Relaxed structures: amorphous Hf72Mg23Sc5 oxide

A learned potential made each cell by melting and quenching, and DFT then relaxed it at 0 K.

A cell of the glass, with its volume free (Hf26Mg8O63Sc2), relaxed in r2SCAN+rVV10:
99
Lattice="10.6213 0 0 0 10.6213 0 0 0 10.6213" pbc="T T T"
Hf 1.983 6.203 0.091
O 4.992 7.754 0.343
O 0.789 2.086 0.538
O 6.225 4.713 0.583
O 8.828 4.553 0.714
O 3.347 3.205 0.802
Hf 9.421 6.481 0.94
Hf 9.858 0.686 1.099
Hf 6.027 0.744 1.197
O 0.604 7.436 1.202
O 7.861 10.557 1.245
O 1.013 4.925 1.32
O 7.822 7.65 1.263
Hf 2.683 1.367 1.353
O 2.923 8.827 1.619
O 3.448 6.014 1.654
O 9.849 9.453 2.133
O 1.149 0.315 2.178
O 4.313 0.681 2.239
Mg 6.153 4.155 2.43
Hf 4.528 7.693 2.404
Mg 9.577 4.001 2.487
O 6.425 2.126 2.645
Hf 2.485 4.392 2.61
Hf 1.079 8.843 2.627
Hf 7.931 9.11 2.744
O 5.878 9.253 2.715
O 9.526 1.89 2.887
O 2.518 2.363 3.175
O 9.516 5.917 3.232
O 4.468 3.976 3.441
O 7.782 4.079 3.576
O 5.757 6.35 3.618
O 0.567 3.839 3.713
Hf 0.764 1.668 3.805
Mg 4.567 2.02 3.767
Hf 7.732 1.996 4.219
O 0.975 7.548 4.172
O 3.766 8.419 4.201
O 2.549 5.57 4.344
O 8.321 7.951 4.329
O 7.857 10.533 4.326
O 0.655 10.244 4.473
Hf 7.765 5.931 4.566
Mg 5.028 9.923 4.611
Hf 0.36 5.559 4.864
Hf 4.548 5.244 5.034
O 3.778 0.74 5.153
O 5.971 2.089 5.265
Hf 2.428 7.793 5.596
O 1.202 1.805 5.701
O 6.368 4.82 5.813
O 8.346 2.726 5.968
O 9.203 5.485 5.96
Hf 8.037 9.05 6.033
O 7.119 7.164 6.346
O 6.073 9.592 6.304
O 3.75 3.862 6.353
O 0.862 4.16 6.432
Hf 0.591 10.61 6.426
O 3.909 6.617 6.518
Hf 3.129 1.894 6.584
O 1.24 6.508 6.582
O 9.25 10.554 6.768
Hf 6.514 3.097 6.919
O 1.518 8.939 6.885
Mg 9.738 3.563 7.043
Mg 5.452 7.746 7.246
O 9.438 7.968 7.188
Hf 2.24 5.011 7.568
O 2.103 0.57 7.72
O 4.725 1.813 7.91
Hf 8.346 6.418 7.882
O 10.305 1.912 8.027
Sc 5.731 10.594 8.188
O 7.245 1.752 8.273
O 8.37 4.355 8.326
Mg 0.545 7.626 8.252
O 4.401 9.032 8.29
O 2.424 3.045 8.546
Hf 8.806 0.603 8.694
O 5.841 4.147 8.707
O 7.534 9.664 8.65
O 6.608 6.996 8.864
O 1.03 5.606 9.041
Hf 1.187 1.551 9.259
O 3.572 5.23 9.46
Hf 4.274 3.172 9.57
O 9.339 6.904 9.615
O 2.111 7.954 9.614
O 10.419 10.575 9.862
Hf 7.562 3.531 10.045
Sc 5.367 5.967 10.021
Hf 3.608 9.162 10.113
O 2.889 0.499 10.177
Mg 6.902 8.535 10.22
O 5.514 10.168 10.274
O 8.68 1.877 10.454
O 5.847 2.236 10.526

A cell of the glass, with its volume free (Hf26Mg8O63Sc2), relaxed in r2SCAN+rVV10:
99
Lattice="10.6244 0 0 0 10.6244 0 0 0 10.6244" pbc="T T T"
Hf 6.447 3.695 0.055
O 7.671 7.826 0.067
Hf 5.632 7.833 0.402
O 6.483 1.708 0.472
O 8.423 10.391 0.507
Hf 3.184 10.228 0.553
O 4.56 3.721 0.807
O 1.525 6.33 0.822
O 5.477 9.925 0.756
O 1.238 10.473 0.751
O 10.208 8.381 0.945
O 2.128 3.078 0.954
O 9.938 2.838 1.111
O 9.592 5.666 1.236
Hf 0.648 4.382 1.545
O 6.933 4.939 1.517
O 4.188 6.675 1.488
O 3.776 1.155 1.734
Hf 8.33 8.852 1.962
O 6.487 7.732 2.248
O 2.921 8.994 2.224
Hf 5.646 0.617 2.351
Hf 3.608 3.167 2.53
Mg 2.419 6.84 2.48
Hf 0.813 9.49 2.481
Mg 9.319 1.682 2.66
Hf 8.38 5.425 2.797
O 9.676 10.296 2.793
O 2.199 4.713 2.899
O 5.707 2.453 3.042
O 7.164 10.169 3.139
Hf 5.222 6.541 3.362
O 8.805 7.446 3.52
O 0.972 7.733 3.483
O 8.268 3.481 3.563
O 10.312 5.092 3.686
O 4.591 4.587 3.881
O 10.427 2.22 4.147
O 1.688 10.417 4.099
O 4.791 10.498 4.118
O 6.849 5.6 4.247
O 3.42 6.934 4.185
O 3.052 2.349 4.274
Sc 3.284 9.068 4.332
Hf 6.407 3.592 4.534
Sc 2.678 4.945 4.932
Hf 10.358 7.034 4.894
O 5.759 7.898 4.869
Hf 1.407 1.516 5.108
Hf 6.563 9.743 5.16
Hf 9.747 3.789 5.283
Mg 4.309 1.219 5.644
O 8.074 0.396 5.666
Mg 7.307 6.818 5.67
O 1.169 3.665 5.816
O 9.061 5.793 5.869
O 5.544 2.605 5.964
O 1.294 6.247 6.118
O 7.929 3.395 6.157
O 10.549 8.565 6.236
O 3.062 9.02 6.308
O 0.18 0.747 6.643
O 7.765 8.55 6.582
O 2.707 1.182 6.662
O 5.503 10.496 6.657
O 3.392 4.647 6.753
Mg 7.025 1.721 6.856
Hf 9.245 10.161 7.047
Hf 1.679 8.011 7.289
O 6.638 6.055 7.4
O 10.113 3.89 7.645
Mg 8.311 4.763 7.671
Mg 4.569 9.009 7.671
Hf 1.403 4.641 7.771
Hf 4.81 5.325 7.992
O 3.638 7.121 7.995
Hf 1.583 0.797 8.234
O 7.85 0.715 8.296
Hf 7.69 7.716 8.552
O 1.669 2.813 8.719
O 1.363 9.462 8.657
O 1.221 6.687 8.849
O 9.2 9.008 8.785
O 8.96 6.228 8.89
O 5.226 3.521 8.955
O 6.083 8.952 9.034
O 10.4 1.054 9.243
O 3.022 4.823 9.234
O 8.032 3.582 9.398
O 3.316 0.901 9.539
Hf 9.919 2.955 9.621
O 5.263 6.204 9.825
Hf 6.965 0.085 9.932
Hf 3.375 2.927 9.954
O 0.352 4.622 10.047
Hf 3.058 6.627 10.123
O 3.69 8.527 10.192
Mg 10.251 9.991 10.235
Hf 10.286 6.692 10.313

A cell of the glass, with its volume free (Hf26Mg9O64Sc2), relaxed in r2SCAN+rVV10:
101
Lattice="10.8243 0 0 0 10.8243 0 0 0 10.8243" pbc="T T T"
O 1.727 9.83 0.137
Hf 4.858 2.658 0.326
Hf 1.275 2.396 0.401
O 7.364 5.977 0.537
O 10.216 1.338 0.707
Hf 2.27 5.242 0.668
Mg 8.387 2.541 0.929
O 6.807 8.484 0.902
O 10.239 9.389 0.87
O 5.08 0.707 1.302
O 3.349 3.698 1.271
O 3.332 8.676 1.337
O 6.41 3.173 1.401
Hf 8.631 7.625 1.424
O 0.674 4.125 1.521
Hf 1.138 8.247 1.522
Hf 3.144 10.813 1.482
O 4.999 6.019 1.591
Hf 6.792 10.487 1.718
Mg 5.082 7.97 2.025
O 1.495 1.02 2.087
O 8.677 4.135 2.051
Hf 6.787 4.971 2.25
O 10.418 6.934 2.241
Hf 9.907 0.007 2.33
O 8.146 1.03 2.278
O 2.196 6.478 2.308
O 8.446 9.313 2.696
Hf 10.24 4.867 2.868
O 7.827 6.611 3.071
O 5.699 9.532 3.061
O 0.639 9.308 3.21
O 3.291 10.716 3.479
Hf 3.702 5.768 3.623
O 5.625 4.954 3.935
O 4.487 7.535 3.933
O 10.404 0.787 4.08
O 10.681 3.375 4.169
Hf 1.486 0.2 4.438
Sc 7.708 8.164 4.417
O 3.159 3.95 4.454
O 10.578 5.791 4.706
Hf 0.532 7.634 4.704
Hf 4.421 9.448 4.692
O 7.908 3.396 4.768
O 2.189 6.254 4.959
O 9.507 8.552 5.087
O 2.269 9.112 5.083
O 1.9 1.949 5.339
Hf 9.348 2.128 5.292
Hf 1.34 4.353 5.273
O 4.811 0.63 5.508
O 6.402 9.249 5.496
Hf 6.708 4.653 5.679
O 8.64 0.269 5.909
Hf 3.853 2.359 5.854
O 7.084 6.687 5.933
Mg 6.653 0.239 6.232
O 0.807 10.594 6.429
O 5.093 3.843 6.525
O 4.118 8.505 6.596
O 0.415 7.868 6.675
O 10.21 2.697 6.941
Hf 9.798 9.716 6.852
O 1.825 4.13 7.112
Sc 5.941 8.123 7.077
Hf 2.139 8.98 7.15
O 6.978 1.838 7.265
Mg 1.26 2.171 7.548
O 7.57 4.488 7.511
O 3.246 1.876 7.622
Mg 8.238 6.314 7.62
O 8.854 8.2 7.889
O 6.62 9.859 8.108
Mg 6.037 3.336 8.221
Mg 9.23 3.748 8.322
O 9.986 5.597 8.358
O 2.117 7.277 8.361
Mg 2.397 5.245 8.542
O 0.453 9.318 8.63
O 9.248 10.808 8.629
O 6.67 6.925 8.709
O 3.167 9.807 8.708
Hf 10.674 7.329 8.886
Mg 3.82 0.76 9.01
Hf 7.491 1.026 8.972
O 0.855 1.474 9.416
O 5.538 1.623 9.507
Hf 7.351 8.718 9.622
O 8.325 2.646 9.749
O 5.282 4.229 9.803
O 1.63 4.064 9.975
O 5.062 8.196 9.989
Hf 3.08 8.275 9.994
Hf 10.727 10.669 10.014
O 3.502 6.135 10.112
Hf 5.608 6.124 10.325
O 9.091 7.718 10.261
O 7.507 10.569 10.618
O 1.101 7.093 10.665
O 3.089 1.45 10.782

A cell of the glass, with its volume free (Hf26Mg8O63Sc2), relaxed in r2SCAN+rVV10:
99
Lattice="10.4549 0 0 0 10.4549 0 0 0 10.4549" pbc="T T T"
O 3.068 0.14 0.027
O 0.619 1.333 0.03
O 9.645 6.762 0.074
O 8.383 1.144 0.169
O 1.001 4.133 0.197
Sc 7.746 6.169 0.444
Hf 4.843 4.309 0.779
Hf 9.83 10.235 0.945
O 3.74 2.568 1.024
Sc 2.483 8.777 0.957
O 5.902 0.517 1.055
Mg 5.973 8.933 1.196
Mg 2.285 1.182 1.527
O 8.987 3.111 1.63
Hf 7.26 1.821 1.83
O 1.986 6.953 1.794
Mg 1.862 4.006 1.932
O 5.608 6.07 1.9
O 9.533 8.508 1.92
O 4.182 8.593 2.015
O 1.178 9.999 2.03
Hf 10.359 6.569 2.099
O 6.181 3.543 2.23
O 8.353 5.892 2.316
O 3.599 4.672 2.427
O 8.865 0.746 2.711
O 1.301 2.237 2.891
Hf 3.842 6.724 2.927
O 0.347 4.712 2.982
O 6.472 9.213 3.003
O 3.519 0.8 3.154
Mg 4.382 2.847 3.347
Hf 9.913 2.91 3.446
Hf 6.782 5.288 3.463
Mg 10.416 9.174 3.482
O 6.39 1.432 3.842
O 0.367 7.31 3.937
Hf 4.781 9.791 3.885
Mg 7.629 10.282 4.097
O 8.076 3.666 4.164
O 5.41 6.56 4.447
O 3.449 8.343 4.386
Hf 2.043 1.089 4.593
O 2.864 5.902 4.614
O 2.956 2.919 4.857
O 5.466 4.019 4.857
O 8.879 9.041 4.895
O 10.34 1.28 4.983
O 7.876 6.386 4.952
O 1.234 9.624 4.961
Mg 1.75 4.467 5.3
Hf 1.754 7.563 5.347
O 10.408 3.705 5.4
Hf 6.888 2.587 5.472
O 6.179 9.54 5.496
O 4.031 0.637 5.662
Hf 9.309 5.446 5.948
Hf 4.483 5.615 5.982
Hf 7.359 8.02 6.138
O 0.749 5.96 6.182
Hf 10.038 9.988 6.195
O 8.177 1.134 6.256
O 1.717 1.535 6.743
O 8.186 3.894 6.735
Hf 3.684 2.375 6.765
Hf 9.851 2.411 6.877
O 3.032 4.339 7.007
O 3.353 7.086 6.958
O 0.662 8.438 7.102
Mg 4.952 9.807 7.084
O 5.716 2.63 7.161
O 8.491 9.151 7.433
O 5.782 5.377 7.502
O 8.725 6.647 7.463
O 5.849 7.987 7.482
O 3.066 9.894 7.883
O 10.189 0.589 7.969
O 0.413 3.375 8.316
Hf 2.384 8.089 8.391
O 8.441 2.319 8.545
Hf 6.932 3.912 8.535
O 5.952 0.24 8.658
Hf 7.976 0.323 8.681
Hf 1.723 0.696 8.8
O 3.237 2.144 8.757
O 1.145 6.48 8.837
Hf 9.816 7.781 8.818
Hf 1.922 4.688 8.918
Hf 5.278 6.85 9.042
O 8.491 4.545 9.709
O 1.05 9.092 9.687
O 3.68 5.168 9.753
O 3.728 7.885 9.826
O 8.904 9.331 9.827
O 6.197 5.273 9.944
O 5.975 2.848 10.037
Hf 4.724 1.232 10.051
Hf 9.724 3.019 10.178
O 6.607 7.752 10.231

A cell of the glass, with its volume free (Hf26Mg8O63Sc2), relaxed in r2SCAN+rVV10:
99
Lattice="10.6504 0 0 0 10.6504 0 0 0 10.6504" pbc="T T T"
O 10.468 6.446 0.061
Hf 0.356 10.223 0.08
Hf 3.567 7.976 0.156
O 0.266 4.018 0.382
Mg 6.579 10.263 0.494
O 10.615 1.429 0.72
Hf 6.154 2.91 0.685
O 8.151 3.255 0.75
O 8.058 5.966 1.164
O 4.481 9.642 1.15
O 9.836 9.137 1.277
O 2.285 2.314 1.637
Mg 0.907 5.554 1.599
O 6.863 8.483 1.618
Hf 3.215 0.553 1.902
O 7.649 0.714 1.873
O 5.722 4.496 1.889
O 1.731 9.808 1.87
O 4.983 1.829 1.964
Hf 9.176 1.914 2.05
O 4.029 7.152 1.959
Mg 8.892 7.471 2.183
O 2.564 4.968 2.448
O 0.253 7.116 2.847
Mg 7.425 4.842 2.884
Hf 5.18 8.612 2.944
Hf 4.376 5.395 3.104
Hf 0.207 9.16 3.053
O 0.267 4.272 3.239
Hf 1.974 3.188 3.45
O 8.489 3.178 3.437
O 9.966 0.601 3.531
O 4.481 10.602 3.502
O 8.551 6.155 3.726
O 5.979 6.8 3.731
Mg 7.973 10.437 3.654
O 2.238 1.062 3.801
O 8.965 8.737 3.819
Hf 5.315 2.052 3.985
O 3.865 3.433 3.981
O 3.601 8.376 4.393
O 6.496 9.274 4.365
O 6.275 3.895 4.492
Hf 10.393 5.76 4.453
O 7.038 1.21 4.79
Hf 7.52 7.562 4.95
O 1.153 9.505 4.877
O 3.994 5.689 5.102
Hf 3.153 10.298 5.062
Sc 0.216 0.85 5.436
Hf 8.082 2.935 5.44
O 1.325 6.773 5.407
O 1.453 2.916 5.528
O 4.384 1.33 5.673
O 9.427 7.127 5.835
O 9.441 4.547 5.865
Hf 3.212 7.25 6.019
Mg 6.13 10.37 6.016
Sc 5.548 4.861 6.207
O 9.594 2.004 6.314
O 7.136 6.047 6.381
Hf 0.207 8.377 6.395
O 9.708 10.015 6.414
O 1.997 0.43 6.726
O 4.211 9.357 6.67
O 7.129 8.658 6.78
Hf 2.834 2.383 6.924
O 6.756 3.278 6.947
Mg 10.608 3.535 7.235
O 4.192 3.805 7.488
Hf 8.899 5.897 7.476
O 4.492 6.493 7.52
O 1.925 8.29 7.509
O 6.972 0.549 7.628
O 0.397 5.683 7.79
Mg 5.549 8.214 7.937
Hf 8.414 9.79 8.056
O 9.815 7.967 8.197
O 4.011 1.186 8.252
Hf 5.829 2.068 8.314
O 1.43 2.748 8.307
O 9.172 4.109 8.542
Hf 2.897 10.104 8.455
Hf 4.196 5.074 9.192
O 7.974 6.214 9.24
Hf 0.85 7.024 9.151
O 9.835 10.523 9.211
O 4.322 9.013 9.253
O 5.85 3.856 9.591
O 7.176 8.96 9.57
O 2.65 6.347 9.865
O 1.753 8.797 9.987
O 6.203 1.286 10.13
O 2.217 0.608 10.158
O 3.238 3.717 10.207
O 5.167 6.68 10.194
Hf 1.581 2.653 10.366
Hf 9.149 4.783 10.411
Hf 6.993 7.239 10.637

A cell of the glass, with its volume free (Hf26Mg9O64Sc2), relaxed in r2SCAN+rVV10:
101
Lattice="10.7132 0 0 0 10.7132 0 0 0 10.7132" pbc="T T T"
O 1.829 2.397 0.203
O 8.965 9.302 0.176
O 1.115 10.243 0.178
Hf 6.537 3.556 0.409
Mg 8.046 6.304 0.456
O 9.966 6.681 0.75
O 6.536 10.542 0.836
O 4.811 4.316 0.939
O 3.887 0.323 1.108
Sc 0.122 8.563 1.221
O 7.965 4.561 1.439
O 7.042 7.603 1.439
Hf 2.01 0.92 1.481
Mg 10.325 4.861 1.484
O 3.882 7.504 1.451
O 2.751 4.681 1.95
O 8.626 0.72 1.954
O 5.836 2.355 1.957
Hf 7.952 9.375 1.996
O 10.617 3.092 2.307
Hf 5.291 0.386 2.604
O 1.5 8.361 2.606
Hf 5.499 7.565 2.723
O 0.618 0.392 2.813
Hf 2.366 6.616 2.807
Hf 4.449 3.756 2.913
O 5.503 5.595 2.902
O 9.596 8.863 2.883
O 2.893 2.274 3.03
O 0.658 5.638 2.975
O 6.346 9.474 3.243
Hf 9.793 1.596 3.355
Mg 7.383 4.673 3.38
Sc 1.396 3.852 3.52
O 3.781 10.177 3.6
O 3.814 7.355 4.056
Mg 0.345 9.496 4.105
O 5.262 1.609 4.281
O 8.317 2.893 4.292
O 3.172 4.823 4.446
O 8.587 5.54 4.608
O 6.341 7.223 4.608
O 5.808 4.156 4.719
Mg 3.385 1.154 4.789
O 0.252 2.637 4.837
O 9.82 0.324 5.149
Hf 3.214 9.071 5.167
Hf 4.804 5.913 5.334
O 1.457 8.033 5.299
O 1.784 10.618 5.271
Hf 6.602 2.445 5.524
O 0.686 5.123 5.52
Hf 9.574 4.051 5.651
O 9.417 8.309 5.817
Hf 7.816 7.027 5.858
O 2.679 2.385 6.219
O 7.362 0.735 6.308
O 4.15 10.476 6.345
Hf 0.76 1.204 6.386
O 4.314 7.794 6.447
Hf 0.279 7.011 6.48
Hf 8.74 10.088 6.725
Hf 2.154 4.354 6.768
O 8.071 3.437 6.92
O 9.3 5.838 6.948
O 3.945 5.179 6.991
O 6.538 5.91 6.996
O 7.105 8.688 7.12
O 5.465 2.489 7.176
O 0.184 3.07 7.323
O 10.467 10.618 7.634
Hf 5.059 9.204 7.662
O 1.195 5.817 7.912
Hf 3.769 1.809 8.041
Mg 6.782 1.287 8.145
O 1.964 0.78 8.197
O 0.108 8.097 8.234
Hf 7.99 4.967 8.29
Mg 5.134 5.899 8.448
O 2.444 3.46 8.61
O 5.118 0.278 8.701
O 3.081 9.037 8.699
O 8.009 10.47 8.734
Hf 1.2 9.746 8.957
O 8.494 6.799 9.277
O 5.434 7.919 9.287
Mg 7.593 8.542 9.282
Hf 0.441 3.107 9.391
O 9.571 4.442 9.428
O 6.499 4.93 9.621
Hf 10.706 6.404 9.558
O 3.606 5.841 9.69
O 4.41 2.563 9.863
O 10.045 1.634 10.029
O 7.123 2.009 9.972
Hf 3.507 7.688 10.211
O 1.45 7.695 10.401
Hf 8.51 0.607 10.55
Mg 5.235 0.875 10.519
O 1.023 4.797 10.522
Hf 3.091 4.072 10.61
